Relaxed structures from a DFT study of these cases:
- a 2-atom Ru cluster on bare tetragonal W2N(001), of the β-Mo2N type
- a single Ru adatom on bare tetragonal W2N(001), of the β-Mo2N type
- a 3-atom Ru cluster on bare tetragonal W2N(001), of the β-Mo2N type
- a 4-atom Ru cluster on bare tetragonal W2N(001), of the β-Mo2N type
- a 5-atom Ru cluster on bare tetragonal W2N(001), of the β-Mo2N type
- a 6-atom Ru cluster on bare tetragonal W2N(001), of the β-Mo2N type

They can include metastable forms and reference structures, such as a clean host or a free molecule. Learned potentials proposed many of the starting structures, and made any amorphous part.

A slab (N32Ru4W64), relaxed in PBEsol with the first 48 atoms held:
100
Lattice="12.1025 0 0 0 12.1025 0 0 0 24.8" pbc="T T F"
W 3.026 0 2
W 9.077 0 2
W 0 3.026 2
W 6.051 3.026 2
W 3.026 6.051 2
W 9.077 6.051 2
W 0 9.077 2
W 6.051 9.077 2
N 4.538 1.513 2.143
N 10.59 1.513 2.143
N 1.513 4.538 2.143
N 7.564 4.538 2.143
N 4.538 7.564 2.143
N 10.59 7.564 2.143
N 1.513 10.59 2.143
N 7.564 10.59 2.143
W 0 0 2.286
W 6.051 0 2.286
W 3.026 3.026 2.286
W 9.077 3.026 2.286
W 0 6.051 2.286
W 6.051 6.051 2.286
W 3.026 9.077 2.286
W 9.077 9.077 2.286
W 1.513 1.513 3.96
W 7.564 1.513 3.96
W 4.538 4.538 3.96
W 10.59 4.538 3.96
W 1.513 7.564 3.96
W 7.564 7.564 3.96
W 4.538 10.59 3.96
W 10.59 10.59 3.96
N 3.026 0 4.103
N 9.077 0 4.103
N 0 3.026 4.103
N 6.051 3.026 4.103
N 3.026 6.051 4.103
N 9.077 6.051 4.103
N 0 9.077 4.103
N 6.051 9.077 4.103
W 4.538 1.513 4.246
W 10.59 1.513 4.246
W 1.513 4.538 4.246
W 7.564 4.538 4.246
W 4.538 7.564 4.246
W 10.59 7.564 4.246
W 1.513 10.59 4.246
W 7.564 10.59 4.246
N 7.583 1.5 6.05
N 1.483 7.59 6.045
N 4.516 10.613 6.048
W 12.092 0.004 6.1
N 1.51 1.527 6.056
W 2.998 3.046 6.137
W 9.119 2.981 6.05
N 10.595 4.535 6.063
W 0.002 6.049 6.121
W 6.063 6.044 6.053
N 7.555 7.601 6.063
W 2.955 9.109 6.105
W 9.083 9.085 6.128
N 10.587 10.602 6.054
W 6.079 12.093 6.111
N 4.532 4.578 6.158
W 6.039 2.969 6.262
W 12.067 2.986 6.312
W 9.134 6.12 6.27
W 12.093 9.121 6.318
W 6.113 9.171 6.268
W 2.953 12.056 6.286
W 9.09 12.1 6.313
W 2.988 6.073 6.373
W 4.562 1.427 8.026
W 10.582 1.524 7.968
N 6.056 6.497 8.021
W 10.587 7.533 8.028
W 4.528 7.763 7.981
W 1.488 10.619 7.975
W 4.524 10.582 8.036
W 7.556 10.594 7.975
W 10.601 10.627 8.047
W 1.458 1.455 8.05
W 7.451 1.504 8.11
W 1.478 4.546 8.058
W 10.518 4.667 8.111
W 1.537 7.532 8.087
W 7.779 7.645 8.114
N 9.136 2.94 8.213
W 4.504 4.092 8.235
W 7.618 4.357 8.158
N 2.897 2.85 8.331
N 12.095 6.068 8.29
N 2.909 9.187 8.315
N 6.052 12.017 8.315
N 9.168 9.181 8.36
N 12.07 12.1 8.363
Ru 3.281 5.985 9.26
Ru 8.738 5.914 9.643
Ru 6.147 3.015 9.72
Ru 5.931 5.649 9.709

A slab (N32Ru4W64), relaxed in PBEsol with the first 48 atoms held:
100
Lattice="12.1025 0 0 0 12.1025 0 0 0 24.8" pbc="T T F"
W 3.026 0 2
W 9.077 0 2
W 0 3.026 2
W 6.051 3.026 2
W 3.026 6.051 2
W 9.077 6.051 2
W 0 9.077 2
W 6.051 9.077 2
N 4.538 1.513 2.143
N 10.59 1.513 2.143
N 1.513 4.538 2.143
N 7.564 4.538 2.143
N 4.538 7.564 2.143
N 10.59 7.564 2.143
N 1.513 10.59 2.143
N 7.564 10.59 2.143
W 0 0 2.286
W 6.051 0 2.286
W 3.026 3.026 2.286
W 9.077 3.026 2.286
W 0 6.051 2.286
W 6.051 6.051 2.286
W 3.026 9.077 2.286
W 9.077 9.077 2.286
W 1.513 1.513 3.96
W 7.564 1.513 3.96
W 4.538 4.538 3.96
W 10.59 4.538 3.96
W 1.513 7.564 3.96
W 7.564 7.564 3.96
W 4.538 10.59 3.96
W 10.59 10.59 3.96
N 3.026 0 4.103
N 9.077 0 4.103
N 0 3.026 4.103
N 6.051 3.026 4.103
N 3.026 6.051 4.103
N 9.077 6.051 4.103
N 0 9.077 4.103
N 6.051 9.077 4.103
W 4.538 1.513 4.246
W 10.59 1.513 4.246
W 1.513 4.538 4.246
W 7.564 4.538 4.246
W 4.538 7.564 4.246
W 10.59 7.564 4.246
W 1.513 10.59 4.246
W 7.564 10.59 4.246
W 0.022 6.029 5.872
W 9.011 9.142 6.035
W 6.035 0.017 6.115
W 12.094 0.002 6.123
N 1.52 1.513 6.057
N 7.557 1.511 6.062
W 3.045 3.007 6.11
W 9.064 3.012 6.133
N 4.538 4.532 6.057
N 10.602 4.535 6.103
W 6.05 6.06 6.123
N 1.516 7.551 6.103
N 7.56 7.566 6.07
W 3.039 9.09 6.133
N 4.54 10.597 6.062
N 10.588 10.594 6.07
W 3.042 0.023 6.326
W 6.028 3.009 6.326
W 12.087 3.004 6.323
W 8.978 5.938 6.277
W 3.047 6.067 6.323
W 6.058 9.091 6.326
W 0.114 9.176 6.277
W 9.063 12.096 6.326
N 0.021 6.031 7.861
W 4.538 1.513 7.984
W 10.608 1.497 7.981
W 1.486 4.566 7.974
W 4.554 7.545 7.981
W 10.606 7.547 8.005
W 7.543 10.611 7.961
W 7.559 1.495 8.058
W 1.527 1.562 8.053
W 4.49 4.525 8.053
W 7.588 4.586 8.059
W 7.688 7.454 8.144
W 10.7 10.466 8.144
W 1.465 10.566 8.059
W 4.557 10.595 8.058
W 10.446 4.478 8.163
W 1.573 7.708 8.163
N 8.986 9.168 8.159
N 0.012 0.038 8.287
N 6.023 0.029 8.341
N 9.04 2.947 8.348
N 3.038 3.014 8.343
N 6.014 6.04 8.287
N 3.105 9.115 8.348
Ru 9.331 6.305 9.699
Ru 11.848 8.822 9.699
Ru 11.951 6.203 9.821
Ru 10.68 7.473 11.352

A slab (N32Ru4W64), relaxed in PBEsol with the first 48 atoms held:
100
Lattice="12.1025 0 0 0 12.1025 0 0 0 24.8" pbc="T T F"
W 3.026 0 2
W 9.077 0 2
W 0 3.026 2
W 6.051 3.026 2
W 3.026 6.051 2
W 9.077 6.051 2
W 0 9.077 2
W 6.051 9.077 2
N 4.538 1.513 2.143
N 10.59 1.513 2.143
N 1.513 4.538 2.143
N 7.564 4.538 2.143
N 4.538 7.564 2.143
N 10.59 7.564 2.143
N 1.513 10.59 2.143
N 7.564 10.59 2.143
W 0 0 2.286
W 6.051 0 2.286
W 3.026 3.026 2.286
W 9.077 3.026 2.286
W 0 6.051 2.286
W 6.051 6.051 2.286
W 3.026 9.077 2.286
W 9.077 9.077 2.286
W 1.513 1.513 3.96
W 7.564 1.513 3.96
W 4.538 4.538 3.96
W 10.59 4.538 3.96
W 1.513 7.564 3.96
W 7.564 7.564 3.96
W 4.538 10.59 3.96
W 10.59 10.59 3.96
N 3.026 0 4.103
N 9.077 0 4.103
N 0 3.026 4.103
N 6.051 3.026 4.103
N 3.026 6.051 4.103
N 9.077 6.051 4.103
N 0 9.077 4.103
N 6.051 9.077 4.103
W 4.538 1.513 4.246
W 10.59 1.513 4.246
W 1.513 4.538 4.246
W 7.564 4.538 4.246
W 4.538 7.564 4.246
W 10.59 7.564 4.246
W 1.513 10.59 4.246
W 7.564 10.59 4.246
N 1.513 1.494 6.044
N 10.591 4.545 6.046
N 10.598 10.579 6.041
N 7.555 1.48 6.081
W 2.974 3.05 6.065
W 9.123 3.02 6.063
N 4.568 4.526 6.082
W 12.093 6.111 6.096
N 1.493 7.585 6.057
N 7.57 7.552 6.06
W 2.987 9.097 6.088
W 9.096 9.06 6.08
N 4.533 10.585 6.061
W 12.094 12.073 6.091
W 2.987 6.056 6.249
W 6.014 0.031 6.286
W 0.004 3.008 6.256
W 6.072 6.001 6.316
W 9.15 6.126 6.301
W 6.088 9.103 6.274
W 12.082 9.081 6.324
W 2.966 12.016 6.297
W 9.101 12.088 6.286
W 6.101 3.007 6.411
W 1.416 1.466 8.034
W 4.285 1.499 7.987
W 10.7 1.518 7.952
W 10.738 4.531 8.035
W 7.838 4.553 7.999
W 10.603 7.582 7.978
W 7.537 10.52 8.039
W 1.504 10.583 7.964
W 10.584 10.614 8.035
W 7.944 1.567 8.101
W 4.115 4.485 8.136
W 1.412 4.604 8.055
W 1.608 7.49 8.109
W 4.559 7.638 8.123
W 7.576 7.684 8.12
W 4.564 10.463 8.126
N 2.747 2.966 8.323
N 12.072 6.15 8.304
N 2.953 9.12 8.276
N 9.135 9.101 8.304
N 12.08 12.044 8.347
N 9.359 3.057 8.38
Ru 6.036 3.06 8.992
Ru 6.057 0.415 9.189
Ru 6.067 5.693 9.169
N 6.075 7.655 9.367
N 6.092 10.568 9.351
Ru 3.08 6.052 9.646

A slab (N32Ru4W64), relaxed in r2SCAN+rVV10 with the first 48 atoms held:
100
Lattice="12.1025 0 0 0 12.1025 0 0 0 24.8" pbc="T T F"
W 3.026 0 2
W 9.077 0 2
W 0 3.026 2
W 6.051 3.026 2
W 3.026 6.051 2
W 9.077 6.051 2
W 0 9.077 2
W 6.051 9.077 2
N 4.538 1.513 2.143
N 10.59 1.513 2.143
N 1.513 4.538 2.143
N 7.564 4.538 2.143
N 4.538 7.564 2.143
N 10.59 7.564 2.143
N 1.513 10.59 2.143
N 7.564 10.59 2.143
W 0 0 2.286
W 6.051 0 2.286
W 3.026 3.026 2.286
W 9.077 3.026 2.286
W 0 6.051 2.286
W 6.051 6.051 2.286
W 3.026 9.077 2.286
W 9.077 9.077 2.286
W 1.513 1.513 3.96
W 7.564 1.513 3.96
W 4.538 4.538 3.96
W 10.59 4.538 3.96
W 1.513 7.564 3.96
W 7.564 7.564 3.96
W 4.538 10.59 3.96
W 10.59 10.59 3.96
N 3.026 0 4.103
N 9.077 0 4.103
N 0 3.026 4.103
N 6.051 3.026 4.103
N 3.026 6.051 4.103
N 9.077 6.051 4.103
N 0 9.077 4.103
N 6.051 9.077 4.103
W 4.538 1.513 4.246
W 10.59 1.513 4.246
W 1.513 4.538 4.246
W 7.564 4.538 4.246
W 4.538 7.564 4.246
W 10.59 7.564 4.246
W 1.513 10.59 4.246
W 7.564 10.59 4.246
W 9.114 2.985 6.032
W 6.069 6.034 6.025
N 1.484 7.589 6.048
W 12.089 0.004 6.1
N 1.516 1.527 6.061
N 7.589 1.504 6.054
W 3 3.046 6.138
N 10.595 4.532 6.067
W -0.001 6.05 6.118
N 7.553 7.595 6.066
W 2.947 9.109 6.103
W 9.08 9.078 6.13
N 4.521 10.612 6.057
N 10.585 10.599 6.057
W 6.076 12.101 6.119
N 4.538 4.587 6.177
W 9.099 0.003 6.331
W 6.036 2.971 6.292
W 12.053 2.967 6.328
W 9.136 6.117 6.293
W 12.093 9.125 6.334
W 6.122 9.175 6.28
W 2.944 12.041 6.303
W 2.975 6.06 6.388
W 4.547 1.426 8.026
W 10.569 1.539 7.978
N 6.063 6.46 8.01
W 10.583 7.535 8.029
W 4.535 7.739 7.977
W 1.489 10.614 7.981
W 4.533 10.55 8.05
W 7.544 10.585 7.973
W 1.453 1.441 8.061
W 7.429 1.481 8.115
W 1.482 4.552 8.058
W 10.545 4.665 8.115
W 1.538 7.507 8.098
W 7.777 7.636 8.129
W 10.601 10.62 8.057
N 9.113 2.949 8.202
W 7.623 4.387 8.16
W 4.493 4.077 8.259
N 12.094 6.069 8.31
N 2.896 9.168 8.325
N 6.034 12.005 8.348
N 2.878 2.846 8.354
N 9.161 9.184 8.382
N 12.057 12.098 8.389
Ru 3.283 5.988 9.306
Ru 6.139 3.005 9.75
Ru 5.936 5.652 9.739
Ru 8.748 5.939 9.677

A slab (N32Ru4W64), relaxed in RPBE with the first 48 atoms held:
100
Lattice="12.1025 0 0 0 12.1025 0 0 0 24.8" pbc="T T F"
W 3.026 0 2
W 9.077 0 2
W 0 3.026 2
W 6.051 3.026 2
W 3.026 6.051 2
W 9.077 6.051 2
W 0 9.077 2
W 6.051 9.077 2
N 4.538 1.513 2.143
N 10.59 1.513 2.143
N 1.513 4.538 2.143
N 7.564 4.538 2.143
N 4.538 7.564 2.143
N 10.59 7.564 2.143
N 1.513 10.59 2.143
N 7.564 10.59 2.143
W 0 0 2.286
W 6.051 0 2.286
W 3.026 3.026 2.286
W 9.077 3.026 2.286
W 0 6.051 2.286
W 6.051 6.051 2.286
W 3.026 9.077 2.286
W 9.077 9.077 2.286
W 1.513 1.513 3.96
W 7.564 1.513 3.96
W 4.538 4.538 3.96
W 10.59 4.538 3.96
W 1.513 7.564 3.96
W 7.564 7.564 3.96
W 4.538 10.59 3.96
W 10.59 10.59 3.96
N 3.026 0 4.103
N 9.077 0 4.103
N 0 3.026 4.103
N 6.051 3.026 4.103
N 3.026 6.051 4.103
N 9.077 6.051 4.103
N 0 9.077 4.103
N 6.051 9.077 4.103
W 4.538 1.513 4.246
W 10.59 1.513 4.246
W 1.513 4.538 4.246
W 7.564 4.538 4.246
W 4.538 7.564 4.246
W 10.59 7.564 4.246
W 1.513 10.59 4.246
W 7.564 10.59 4.246
W 5.987 6.102 5.986
N 1.526 1.504 6.113
N 7.598 1.49 6.126
W 9.1 2.999 6.133
N 10.606 4.52 6.134
N 7.57 7.533 6.143
N 1.51 7.566 6.105
W 2.989 9.096 6.137
N 4.548 10.589 6.105
N 10.59 10.579 6.114
W 3.033 3.034 6.208
N 4.559 4.545 6.192
W 0.007 6.053 6.213
W 9.073 9.07 6.201
W 0.011 12.087 6.175
W 6.076 12.096 6.206
W 6 2.901 6.343
W 12.073 2.964 6.39
W 3.026 6.067 6.446
W 9.185 6.12 6.353
W 0.02 9.118 6.405
W 6.079 9.095 6.383
W 2.977 12.042 6.379
W 9.108 12.095 6.41
N 6.246 5.829 7.985
W 1.5 1.463 8.149
W 4.583 1.508 8.14
W 10.614 1.5 8.076
W 10.539 7.51 8.147
W 1.54 10.577 8.096
W 4.581 10.582 8.141
W 7.577 10.579 8.075
W 7.43 1.505 8.231
W 1.508 4.499 8.161
W 10.592 4.643 8.22
W 1.563 7.457 8.199
W 4.555 7.712 8.204
W 10.623 10.594 8.15
N 9.176 2.912 8.341
W 7.721 7.567 8.26
W 4.619 4.248 8.36
N 3.009 9.12 8.416
N 2.97 2.911 8.466
W 7.681 4.454 8.507
N 0.008 6.073 8.464
N 9.119 9.149 8.49
N 6.048 12.033 8.5
N 0.022 12.064 8.511
Ru 3.21 5.989 9.558
Ru 6.182 3.179 9.947
Ru 8.82 5.983 9.948
Ru 5.942 6.23 9.873

A slab (N32Ru4W64, net moment 2 μB), relaxed in r2SCAN+rVV10 with the first 48 atoms held:
100
Lattice="12.1025 0 0 0 12.1025 0 0 0 24.8" pbc="T T F"
W 3.026 0 2
W 9.077 0 2
W 0 3.026 2
W 6.051 3.026 2
W 3.026 6.051 2
W 9.077 6.051 2
W 0 9.077 2
W 6.051 9.077 2
N 4.538 1.513 2.143
N 10.59 1.513 2.143
N 1.513 4.538 2.143
N 7.564 4.538 2.143
N 4.538 7.564 2.143
N 10.59 7.564 2.143
N 1.513 10.59 2.143
N 7.564 10.59 2.143
W 0 0 2.286
W 6.051 0 2.286
W 3.026 3.026 2.286
W 9.077 3.026 2.286
W 0 6.051 2.286
W 6.051 6.051 2.286
W 3.026 9.077 2.286
W 9.077 9.077 2.286
W 1.513 1.513 3.96
W 7.564 1.513 3.96
W 4.538 4.538 3.96
W 10.59 4.538 3.96
W 1.513 7.564 3.96
W 7.564 7.564 3.96
W 4.538 10.59 3.96
W 10.59 10.59 3.96
N 3.026 0 4.103
N 9.077 0 4.103
N 0 3.026 4.103
N 6.051 3.026 4.103
N 3.026 6.051 4.103
N 9.077 6.051 4.103
N 0 9.077 4.103
N 6.051 9.077 4.103
W 4.538 1.513 4.246
W 10.59 1.513 4.246
W 1.513 4.538 4.246
W 7.564 4.538 4.246
W 4.538 7.564 4.246
W 10.59 7.564 4.246
W 1.513 10.59 4.246
W 7.564 10.59 4.246
W 0.023 6.028 5.866
W 9.012 9.142 6.016
W 6.036 0.015 6.114
W 12.095 0 6.114
N 1.518 1.514 6.061
N 7.56 1.514 6.065
W 3.044 3.006 6.118
W 9.068 3.016 6.134
N 4.539 4.534 6.062
N 10.608 4.542 6.106
W 6.05 6.059 6.114
N 1.511 7.546 6.105
N 7.562 7.57 6.079
W 3.034 9.085 6.135
N 4.539 10.595 6.065
N 10.584 10.593 6.078
W 3.049 0.028 6.341
W 6.02 2.999 6.34
W 12.098 3.009 6.343
W 8.975 5.935 6.297
W 3.041 6.055 6.343
W 6.057 9.098 6.342
W 0.113 9.177 6.297
W 9.053 12.094 6.342
N 0.016 6.036 7.872
W 4.543 1.508 7.993
W 10.614 1.497 7.978
W 1.478 4.573 7.988
W 4.553 7.539 7.978
W 7.547 10.605 7.966
W 7.56 1.499 8.068
W 1.535 1.562 8.067
W 4.488 4.513 8.067
W 7.584 4.59 8.064
W 10.609 7.543 8.062
W 1.46 10.569 8.065
W 4.55 10.592 8.068
W 10.44 4.474 8.171
W 7.699 7.441 8.166
W 1.574 7.713 8.171
N 8.991 9.162 8.152
W 10.712 10.454 8.165
N 0.009 0.039 8.291
N 6.01 6.04 8.291
N 6.024 0.025 8.36
N 9.033 2.942 8.374
N 3.039 3.009 8.373
N 3.108 9.119 8.375
Ru 9.298 6.268 9.729
Ru 11.883 8.854 9.73
Ru 11.941 6.21 9.852
Ru 10.597 7.554 11.364

A slab (N32Ru4W64), relaxed in RPBE with the first 48 atoms held:
100
Lattice="12.1025 0 0 0 12.1025 0 0 0 24.8" pbc="T T F"
W 3.026 0 2
W 9.077 0 2
W 0 3.026 2
W 6.051 3.026 2
W 3.026 6.051 2
W 9.077 6.051 2
W 0 9.077 2
W 6.051 9.077 2
N 4.538 1.513 2.143
N 10.59 1.513 2.143
N 1.513 4.538 2.143
N 7.564 4.538 2.143
N 4.538 7.564 2.143
N 10.59 7.564 2.143
N 1.513 10.59 2.143
N 7.564 10.59 2.143
W 0 0 2.286
W 6.051 0 2.286
W 3.026 3.026 2.286
W 9.077 3.026 2.286
W 0 6.051 2.286
W 6.051 6.051 2.286
W 3.026 9.077 2.286
W 9.077 9.077 2.286
W 1.513 1.513 3.96
W 7.564 1.513 3.96
W 4.538 4.538 3.96
W 10.59 4.538 3.96
W 1.513 7.564 3.96
W 7.564 7.564 3.96
W 4.538 10.59 3.96
W 10.59 10.59 3.96
N 3.026 0 4.103
N 9.077 0 4.103
N 0 3.026 4.103
N 6.051 3.026 4.103
N 3.026 6.051 4.103
N 9.077 6.051 4.103
N 0 9.077 4.103
N 6.051 9.077 4.103
W 4.538 1.513 4.246
W 10.59 1.513 4.246
W 1.513 4.538 4.246
W 7.564 4.538 4.246
W 4.538 7.564 4.246
W 10.59 7.564 4.246
W 1.513 10.59 4.246
W 7.564 10.59 4.246
W 0.028 6.024 5.933
N 1.513 1.514 6.117
N 7.558 1.512 6.124
N 4.537 4.538 6.117
N 7.559 7.572 6.131
W 9.024 9.13 6.1
N 4.54 10.596 6.124
N 10.582 10.595 6.131
W 6.036 0.015 6.19
W 12.085 -0.001 6.218
W 3.038 3.014 6.167
W 9.072 3.012 6.211
N 10.602 4.542 6.167
W 6.052 6.07 6.217
N 1.509 7.552 6.167
W 3.04 9.082 6.211
W 3.045 0.028 6.408
W 9.065 0 6.415
W 6.023 3.006 6.408
W 12.094 3.014 6.409
W 8.976 5.948 6.359
W 3.037 6.06 6.409
W 6.051 9.089 6.415
W 0.103 9.178 6.359
N 12.095 6.058 7.959
W 4.53 1.521 8.095
W 10.597 1.503 8.098
W 1.48 4.571 8.109
W 4.548 7.557 8.098
W 7.544 10.61 8.07
W 7.551 1.494 8.162
W 1.522 1.558 8.153
W 4.494 4.529 8.153
W 7.59 4.579 8.165
W 10.591 7.563 8.203
W 1.472 10.564 8.165
W 4.556 10.604 8.162
W 10.443 4.499 8.276
W 7.665 7.431 8.269
W 1.552 7.711 8.276
N 8.985 9.169 8.27
W 10.722 10.488 8.269
N 6.016 0.035 8.504
N 0.018 0.052 8.453
N 9.033 2.948 8.499
N 3.031 3.021 8.495
N 5.999 6.033 8.453
N 3.103 9.12 8.499
Ru 9.316 6.296 9.9
Ru 11.857 8.837 9.9
Ru 11.994 6.159 9.978
Ru 10.765 7.389 11.613

A slab (N32Ru5W64), relaxed in PBEsol with the first 48 atoms held:
101
Lattice="12.1025 0 0 0 12.1025 0 0 0 24.8" pbc="T T F"
W 3.026 0 2
W 9.077 0 2
W 0 3.026 2
W 6.051 3.026 2
W 3.026 6.051 2
W 9.077 6.051 2
W 0 9.077 2
W 6.051 9.077 2
N 4.538 1.513 2.143
N 10.59 1.513 2.143
N 1.513 4.538 2.143
N 7.564 4.538 2.143
N 4.538 7.564 2.143
N 10.59 7.564 2.143
N 1.513 10.59 2.143
N 7.564 10.59 2.143
W 0 0 2.286
W 6.051 0 2.286
W 3.026 3.026 2.286
W 9.077 3.026 2.286
W 0 6.051 2.286
W 6.051 6.051 2.286
W 3.026 9.077 2.286
W 9.077 9.077 2.286
W 1.513 1.513 3.96
W 7.564 1.513 3.96
W 4.538 4.538 3.96
W 10.59 4.538 3.96
W 1.513 7.564 3.96
W 7.564 7.564 3.96
W 4.538 10.59 3.96
W 10.59 10.59 3.96
N 3.026 0 4.103
N 9.077 0 4.103
N 0 3.026 4.103
N 6.051 3.026 4.103
N 3.026 6.051 4.103
N 9.077 6.051 4.103
N 0 9.077 4.103
N 6.051 9.077 4.103
W 4.538 1.513 4.246
W 10.59 1.513 4.246
W 1.513 4.538 4.246
W 7.564 4.538 4.246
W 4.538 7.564 4.246
W 10.59 7.564 4.246
W 1.513 10.59 4.246
W 7.564 10.59 4.246
W -0.001 6.042 5.918
N 7.557 7.575 6.049
W 9.02 9.126 6.031
N 1.528 1.499 6.057
N 7.566 1.507 6.064
W 3.065 2.957 6.1
W 9.054 2.998 6.134
N 4.55 4.525 6.051
W 6.046 6.078 6.117
N 1.539 7.558 6.08
W 3.037 9.083 6.148
N 4.547 10.587 6.058
N 10.589 10.593 6.065
W 0.015 12.097 6.121
W 6.045 12.1 6.107
N 10.611 4.543 6.165
W 3.06 0.002 6.319
W 6.005 2.974 6.304
W 12.09 2.999 6.341
W 8.981 5.969 6.283
W 3.11 6.136 6.275
W 6.058 9.095 6.319
W 0.109 9.173 6.259
W 9.043 12.056 6.311
N 0.228 6.138 7.899
W 4.548 1.516 7.984
W 1.619 4.585 7.995
W 4.491 4.554 8.041
W 7.48 4.559 8.047
W 4.536 7.567 7.986
W 10.628 7.618 8.005
W 1.497 10.576 8.042
W 7.578 10.582 7.963
W 7.506 1.439 8.056
W 10.622 1.444 8.06
W 1.465 1.602 8.096
W 7.616 7.442 8.112
W 1.569 7.743 8.132
N 9.012 9.126 8.15
W 10.727 10.496 8.129
W 4.565 10.611 8.05
W 10.247 4.324 8.219
N 8.897 2.865 8.345
N 3.098 2.971 8.301
N 5.98 6.06 8.304
N 0.039 12.089 8.286
N 3.131 9.153 8.378
N 6.027 12.077 8.361
Ru 12.096 3.266 9.428
Ru 9.269 6.216 9.573
Ru 11.822 8.699 9.744
Ru 11.872 5.864 9.778
Ru 10.622 7.229 11.28

A slab (N32Ru5W64), relaxed in PBEsol with the first 48 atoms held:
101
Lattice="12.1025 0 0 0 12.1025 0 0 0 24.8" pbc="T T F"
W 3.026 0 2
W 9.077 0 2
W 0 3.026 2
W 6.051 3.026 2
W 3.026 6.051 2
W 9.077 6.051 2
W 0 9.077 2
W 6.051 9.077 2
N 4.538 1.513 2.143
N 10.59 1.513 2.143
N 1.513 4.538 2.143
N 7.564 4.538 2.143
N 4.538 7.564 2.143
N 10.59 7.564 2.143
N 1.513 10.59 2.143
N 7.564 10.59 2.143
W 0 0 2.286
W 6.051 0 2.286
W 3.026 3.026 2.286
W 9.077 3.026 2.286
W 0 6.051 2.286
W 6.051 6.051 2.286
W 3.026 9.077 2.286
W 9.077 9.077 2.286
W 1.513 1.513 3.96
W 7.564 1.513 3.96
W 4.538 4.538 3.96
W 10.59 4.538 3.96
W 1.513 7.564 3.96
W 7.564 7.564 3.96
W 4.538 10.59 3.96
W 10.59 10.59 3.96
N 3.026 0 4.103
N 9.077 0 4.103
N 0 3.026 4.103
N 6.051 3.026 4.103
N 3.026 6.051 4.103
N 9.077 6.051 4.103
N 0 9.077 4.103
N 6.051 9.077 4.103
W 4.538 1.513 4.246
W 10.59 1.513 4.246
W 1.513 4.538 4.246
W 7.564 4.538 4.246
W 4.538 7.564 4.246
W 10.59 7.564 4.246
W 1.513 10.59 4.246
W 7.564 10.59 4.246
W 12.069 6.057 5.919
N 7.572 1.502 6.04
W 3.065 2.992 6.046
N 4.575 4.5 6.039
N 7.54 7.593 6.037
W 0.003 0 6.124
N 1.549 1.49 6.064
W 9.074 3.041 6.12
N 10.569 4.539 6.096
W 6.057 6.042 6.127
N 1.53 7.485 6.149
W 3.051 9.05 6.126
W 9.044 9.105 6.053
N 4.532 10.575 6.05
N 10.591 10.598 6.058
W 6.062 12.097 6.089
W 12.074 2.906 6.24
W 3.094 0.035 6.295
W 6.045 2.967 6.308
W 8.992 6.015 6.321
W 3.152 6.098 6.329
W 0.01 9.115 6.256
W 6.071 9.13 6.313
W 9.025 12.063 6.286
N 0.059 5.645 7.847
W 7.561 1.441 8.034
W 4.554 1.5 7.962
W 10.636 1.515 8.047
W 1.487 10.642 8.037
W 7.579 10.593 7.968
W 4.564 10.654 8.042
W 1.397 1.503 8.112
W 7.577 4.496 8.058
W 4.555 4.638 8.084
W 7.579 7.432 8.079
W 4.56 7.57 8.062
W 10.677 10.609 8.095
N 3.141 2.907 8.198
W 10.664 4.23 8.208
W 1.493 4.291 8.247
W 1.579 7.949 8.216
W 10.608 7.877 8.19
N 8.989 9.161 8.219
N 8.985 2.885 8.331
N 6.065 6.043 8.312
N 3.148 9.235 8.345
N 6.07 12.092 8.356
N 12.094 12.101 8.353
Ru 9.355 6.019 9.273
Ru 2.795 6.091 9.321
Ru 0.028 6.296 9.635
Ru 0.081 3.185 9.807
Ru 12.086 8.998 9.764

A slab (N32Ru5W64), relaxed in PBEsol with the first 48 atoms held:
101
Lattice="12.1025 0 0 0 12.1025 0 0 0 24.8" pbc="T T F"
W 3.026 0 2
W 9.077 0 2
W 0 3.026 2
W 6.051 3.026 2
W 3.026 6.051 2
W 9.077 6.051 2
W 0 9.077 2
W 6.051 9.077 2
N 4.538 1.513 2.143
N 10.59 1.513 2.143
N 1.513 4.538 2.143
N 7.564 4.538 2.143
N 4.538 7.564 2.143
N 10.59 7.564 2.143
N 1.513 10.59 2.143
N 7.564 10.59 2.143
W 0 0 2.286
W 6.051 0 2.286
W 3.026 3.026 2.286
W 9.077 3.026 2.286
W 0 6.051 2.286
W 6.051 6.051 2.286
W 3.026 9.077 2.286
W 9.077 9.077 2.286
W 1.513 1.513 3.96
W 7.564 1.513 3.96
W 4.538 4.538 3.96
W 10.59 4.538 3.96
W 1.513 7.564 3.96
W 7.564 7.564 3.96
W 4.538 10.59 3.96
W 10.59 10.59 3.96
N 3.026 0 4.103
N 9.077 0 4.103
N 0 3.026 4.103
N 6.051 3.026 4.103
N 3.026 6.051 4.103
N 9.077 6.051 4.103
N 0 9.077 4.103
N 6.051 9.077 4.103
W 4.538 1.513 4.246
W 10.59 1.513 4.246
W 1.513 4.538 4.246
W 7.564 4.538 4.246
W 4.538 7.564 4.246
W 10.59 7.564 4.246
W 1.513 10.59 4.246
W 7.564 10.59 4.246
W 6.092 6.01 5.885
W 2.984 9.118 5.886
W 6.055 0.002 6.14
W 12.087 0.015 6.109
N 1.508 1.513 6.062
N 7.569 1.513 6.062
W 3.021 3.023 6.14
W 9.092 3.01 6.109
N 4.549 4.543 6.092
N 10.59 4.533 6.062
W 12.1 6.047 6.14
N 1.517 7.575 6.092
N 7.56 7.553 6.092
W 9.079 9.081 6.14
N 4.527 10.586 6.092
N 10.589 10.594 6.062
W 3.025 0.008 6.327
W 9.103 0.026 6.325
W 6.051 3.018 6.327
W 12.076 2.999 6.325
W 2.921 5.946 6.28
W 9.085 6.05 6.327
W 12.095 9.077 6.327
W 6.156 9.182 6.279
N 6.107 5.995 7.906
N 2.969 9.133 7.906
W 4.538 1.512 7.981
W 10.59 1.512 7.985
W 7.549 4.554 7.98
W 4.539 7.564 7.999
W 10.589 7.564 7.981
W 1.528 10.575 7.98
W 1.502 1.483 8.056
W 7.575 1.543 8.056
W 10.56 4.527 8.056
W 1.571 4.597 8.088
W 7.506 10.531 8.087
W 10.62 10.601 8.056
W 4.408 4.537 8.158
W 1.512 7.434 8.158
W 7.565 7.694 8.158
W 4.668 10.59 8.158
N 12.078 0.024 8.343
N 6.08 0.075 8.344
N 2.996 2.95 8.344
N 9.101 3.001 8.343
N 12.027 6.022 8.344
N 9.152 9.106 8.344
Ru 3.213 6.239 9.727
Ru 5.864 8.889 9.727
Ru 5.803 6.298 9.88
Ru 3.274 8.828 9.881
Ru 4.538 7.564 11.48
